Relaxed structures: Pmn21 Cu2HgSiS4(010) on Fm-3m GeTe(111)

2 cells of Cu2HgSiS4(010) on 6 of GeTe(111), with [100] along [1-21]; the film is strained by +0.9% and −4.0% in the plane and +2.0% along its normal. The learned potential PET-MAD placed the film on the substrate, for up to three pairs of terminations. DFT then relaxed up to 6 Å on each side of the interface, with the rest of the substrate held and the rest of the film rigid, and the same atoms of each slab alone.

The interface (32 Cu, 42 Ge, 16 Hg, 64 S, 16 Si and 42 Te atoms), relaxed in r2SCAN+rVV10:
212
Lattice="0 7.2808 0 -12.6107 0 0 0 0 64" pbc="T T F"
Ge -10.495 6.057 7.065
Ge -6.291 6.057 7.065
Ge -2.088 6.057 7.065
Te -12.596 4.823 8.437
Te -8.393 4.823 8.437
Te -4.189 4.823 8.437
Te -10.505 1.146 8.455
Te -6.301 1.146 8.455
Te -2.098 1.146 8.455
Ge -12.603 0.042 9.99
Ge -8.399 0.042 9.99
Ge -4.196 0.042 9.99
Ge -10.504 3.708 10.508
Ge -6.301 3.708 10.508
Ge -2.097 3.708 10.508
Te -12.607 2.41 11.973
Te -8.403 2.41 11.973
Te -4.2 2.41 11.973
Te -10.508 6.015 12.058
Te -6.304 6.015 12.058
Te -2.101 6.015 12.058
Ge -10.509 1.214 13.74
Ge -6.305 1.214 13.74
Ge -2.102 1.214 13.74
Ge -8.407 4.854 13.74
Ge -4.204 4.854 13.74
Ge 0 4.854 13.74
Te -8.407 0 15.456
Te -4.204 0 15.456
Te 0 0 15.456
Te -10.509 3.64 15.456
Te -6.305 3.64 15.456
Te -2.102 3.64 15.456
Ge -8.407 2.427 17.172
Ge -4.204 2.427 17.172
Ge 0 2.427 17.172
Ge -10.509 6.067 17.172
Ge -6.305 6.067 17.172
Ge -2.102 6.067 17.172
Te -10.509 1.214 18.888
Te -6.305 1.214 18.888
Te -2.102 1.214 18.888
Te -8.407 4.854 18.888
Te -4.204 4.854 18.888
Te 0 4.854 18.888
Ge -8.407 0 20.604
Ge -4.204 0 20.604
Ge 0 0 20.604
Ge -10.509 3.64 20.604
Ge -6.305 3.64 20.604
Ge -2.102 3.64 20.604
Te -8.407 2.427 22.32
Te -4.204 2.427 22.32
Te 0 2.427 22.32
Te -10.509 6.067 22.32
Te -6.305 6.067 22.32
Te -2.102 6.067 22.32
Ge -10.509 1.214 24.036
Ge -6.305 1.214 24.036
Ge -2.102 1.214 24.036
Ge -8.407 4.854 24.036
Ge -4.204 4.854 24.036
Ge 0 4.854 24.036
Te -10.502 3.675 25.74
Te -6.346 3.672 25.707
Te -2.076 3.675 25.72
Te -12.578 0.031 25.787
Te -8.457 0.046 25.782
Te -4.206 0.035 25.78
Ge -10.504 6.019 27.241
Ge -6.231 6.005 27.246
Ge -2.075 6.016 27.229
Ge -12.594 2.368 27.741
Ge -4.189 2.398 27.662
Ge -8.402 2.364 27.752
Te -4.239 5.045 29.029
Te -6.258 1.252 29.244
Te -2.131 1.25 29.235
Te -10.5 1.18 29.276
Te -12.592 4.849 29.344
Te -8.394 4.794 29.469
Ge -6.053 3.633 30.482
Ge -2.207 3.632 30.507
Ge -10.547 3.478 30.645
S -1.282 6.643 32.609
S -7.478 6.659 32.699
S -7.694 2.663 32.781
S -1.013 2.715 32.818
Cu -11.367 2.934 32.847
Cu -5.468 3.07 32.801
S -4.135 1.244 33.321
Cu -11.833 6.518 33.373
Cu -5.361 6.704 33.416
S -10.487 0.98 33.52
Si -1.999 1.04 33.688
Si -8.349 0.956 33.81
Hg -8.354 4.744 34.038
Hg -2.07 4.705 34.049
S -4.617 4.717 34.133
S -10.899 4.682 34.197
Hg -5.256 1.022 35.737
Hg -11.64 0.964 35.849
S -1.568 0.975 35.811
S -7.809 0.959 35.891
Si -11.509 4.618 36.242
Si -5.204 4.644 36.21
S -7.33 4.602 36.379
S -1.031 4.616 36.385
Cu -8.432 2.748 37.137
Cu -2.121 2.757 37.133
Cu -8.428 6.452 37.145
Cu -2.131 6.469 37.141
S -10.697 2.921 37.238
S -4.389 2.946 37.214
S -4.398 6.327 37.234
S -10.688 6.294 37.267
S -7.541 2.635 39.256
S -1.235 2.635 39.256
S -7.537 6.614 39.254
S -1.232 6.614 39.254
Cu -11.577 2.831 39.351
Cu -5.272 2.831 39.351
Cu -11.572 6.415 39.353
Cu -5.266 6.415 39.353
S -10.509 0.982 40.158
S -4.204 0.982 40.158
Si -8.379 0.983 40.314
Si -2.073 0.983 40.314
Hg -8.462 4.626 40.57
Hg -2.156 4.626 40.57
S -10.989 4.622 40.651
S -4.683 4.622 40.651
S -7.838 0.982 42.394
S -1.533 0.982 42.394
Hg -11.618 0.982 42.477
Hg -5.313 0.982 42.477
Si -11.53 4.622 42.73
Si -5.225 4.622 42.73
S -7.354 4.622 42.889
S -1.049 4.622 42.889
Cu -8.423 2.774 43.69
Cu -2.118 2.774 43.69
Cu -8.424 6.47 43.691
Cu -2.119 6.47 43.691
S -10.692 2.971 43.788
S -4.387 2.971 43.788
S -10.691 6.273 43.788
S -4.386 6.273 43.788
S -7.541 2.635 45.806
S -1.235 2.635 45.806
S -7.537 6.614 45.804
S -1.232 6.614 45.804
Cu -11.577 2.831 45.901
Cu -5.272 2.831 45.901
Cu -11.572 6.415 45.903
Cu -5.266 6.415 45.903
S -10.509 0.982 46.708
S -4.204 0.982 46.708
Si -8.379 0.983 46.864
Si -2.073 0.983 46.864
Hg -8.462 4.626 47.119
Hg -2.156 4.626 47.119
S -10.989 4.622 47.201
S -4.683 4.622 47.201
S -7.838 0.982 48.944
S -1.533 0.982 48.944
Hg -11.618 0.982 49.027
Hg -5.313 0.982 49.027
Si -11.53 4.622 49.279
Si -5.225 4.622 49.279
S -7.354 4.622 49.438
S -1.049 4.622 49.438
Cu -8.423 2.774 50.24
Cu -2.118 2.774 50.24
Cu -8.424 6.47 50.241
Cu -2.119 6.47 50.241
S -10.692 2.971 50.338
S -4.387 2.971 50.338
S -10.691 6.273 50.338
S -4.386 6.273 50.338
S -7.536 2.695 52.345
S -1.231 2.695 52.345
S -7.535 6.557 52.342
S -1.23 6.557 52.342
Cu -11.573 2.856 52.461
Cu -5.268 2.856 52.461
Cu -11.571 6.391 52.459
Cu -5.266 6.391 52.459
S -10.485 0.982 53.189
S -4.18 0.982 53.189
Si -8.355 0.984 53.316
Si -2.049 0.984 53.316
S -11.012 4.626 53.785
Hg -8.461 4.623 53.839
S -4.707 4.626 53.785
Hg -2.156 4.623 53.839
S -7.738 0.983 55.363
S -1.433 0.983 55.363
Hg -11.493 0.996 55.568
Hg -5.187 0.996 55.568
Si -11.454 4.629 55.914
Si -5.149 4.629 55.914
Cu -8.589 2.882 56.109
Cu -2.284 2.882 56.109
Cu -8.59 6.362 56.114
Cu -2.285 6.362 56.114
S -7.26 4.623 56.319
S -0.955 4.623 56.319
S -10.639 2.955 56.918
S -4.333 2.955 56.918
S -10.643 6.306 56.915
S -4.338 6.306 56.915

The strained slab of Pmn21 Cu2HgSiS4(010) alone (32 Cu, 16 Hg, 64 S and 16 Si atoms), relaxed in r2SCAN+rVV10:
128
Lattice="0 7.2808 0 -12.6107 0 0 0 0 38.4" pbc="T T F"
S -7.46 2.646 7.073
S -1.155 2.646 7.073
S -7.459 6.59 7.071
S -1.153 6.59 7.071
S -10.379 0.976 7.7
S -4.074 0.976 7.7
Cu -11.704 2.71 7.869
Cu -5.399 2.71 7.869
Cu -11.704 6.521 7.87
Cu -5.399 6.521 7.87
Si -8.254 0.977 8.105
Si -1.949 0.977 8.105
Hg -8.302 4.619 8.406
Hg -1.996 4.619 8.406
S -10.852 4.615 8.614
S -4.547 4.615 8.614
Hg -11.557 0.976 10.171
S -7.812 0.976 10.224
Hg -5.252 0.976 10.171
S -1.506 0.976 10.224
Si -11.473 4.616 10.663
Si -5.168 4.616 10.663
S -7.298 4.616 10.781
S -0.992 4.616 10.781
Cu -8.389 2.753 11.533
Cu -2.083 2.753 11.533
Cu -8.389 6.478 11.532
Cu -2.083 6.478 11.532
S -10.658 2.914 11.649
S -4.353 2.914 11.649
S -10.657 6.317 11.649
S -4.352 6.317 11.649
S -7.506 2.627 13.659
S -1.2 2.627 13.659
S -7.502 6.605 13.657
S -1.197 6.605 13.657
Cu -11.542 2.822 13.754
Cu -5.237 2.822 13.754
Cu -11.537 6.406 13.756
Cu -5.231 6.406 13.756
S -10.474 0.974 14.561
S -4.168 0.974 14.561
Si -8.344 0.974 14.717
Si -2.038 0.974 14.717
Hg -8.427 4.617 14.973
Hg -2.121 4.617 14.973
S -10.954 4.613 15.054
S -4.648 4.613 15.054
S -7.803 0.974 16.797
S -1.498 0.974 16.797
Hg -11.583 0.973 16.88
Hg -5.278 0.973 16.88
Si -11.495 4.613 17.133
Si -5.19 4.613 17.133
S -7.319 4.613 17.292
S -1.014 4.613 17.292
Cu -8.388 2.765 18.093
Cu -2.083 2.765 18.093
Cu -8.389 6.461 18.094
Cu -2.084 6.461 18.094
S -10.657 2.963 18.191
S -4.352 2.963 18.191
S -10.656 6.264 18.191
S -4.351 6.264 18.191
S -7.506 2.627 20.209
S -1.2 2.627 20.209
S -7.502 6.605 20.207
S -1.197 6.605 20.207
Cu -11.542 2.822 20.304
Cu -5.237 2.822 20.304
Cu -11.537 6.406 20.306
Cu -5.231 6.406 20.306
S -10.474 0.974 21.111
S -4.168 0.974 21.111
Si -8.344 0.974 21.267
Si -2.038 0.974 21.267
Hg -8.427 4.617 21.522
Hg -2.121 4.617 21.522
S -10.954 4.613 21.604
S -4.648 4.613 21.604
S -7.803 0.974 23.347
S -1.498 0.974 23.347
Hg -11.583 0.973 23.43
Hg -5.278 0.973 23.43
Si -11.495 4.613 23.682
Si -5.19 4.613 23.682
S -7.319 4.613 23.842
S -1.014 4.613 23.842
Cu -8.388 2.765 24.643
Cu -2.083 2.765 24.643
Cu -8.389 6.461 24.644
Cu -2.084 6.461 24.644
S -10.657 2.963 24.741
S -4.352 2.963 24.741
S -10.656 6.264 24.741
S -4.351 6.264 24.741
S -7.501 2.687 26.748
S -1.196 2.687 26.748
S -7.5 6.548 26.745
S -1.194 6.548 26.745
Cu -11.538 2.847 26.864
Cu -5.233 2.847 26.864
Cu -11.536 6.383 26.863
Cu -5.231 6.383 26.863
S -10.45 0.973 27.592
S -4.145 0.973 27.592
Si -8.32 0.975 27.719
Si -2.014 0.975 27.719
S -10.977 4.617 28.188
Hg -8.426 4.615 28.242
S -4.672 4.617 28.188
Hg -2.121 4.615 28.242
S -7.703 0.974 29.766
S -1.397 0.974 29.766
Hg -11.458 0.987 29.971
Hg -5.152 0.987 29.971
Si -11.419 4.62 30.317
Si -5.113 4.62 30.317
Cu -8.554 2.874 30.512
Cu -2.249 2.874 30.512
Cu -8.555 6.354 30.517
Cu -2.25 6.354 30.517
S -7.225 4.614 30.723
S -0.919 4.614 30.723
S -10.604 2.946 31.321
S -4.298 2.946 31.321
S -10.608 6.297 31.318
S -4.303 6.297 31.318
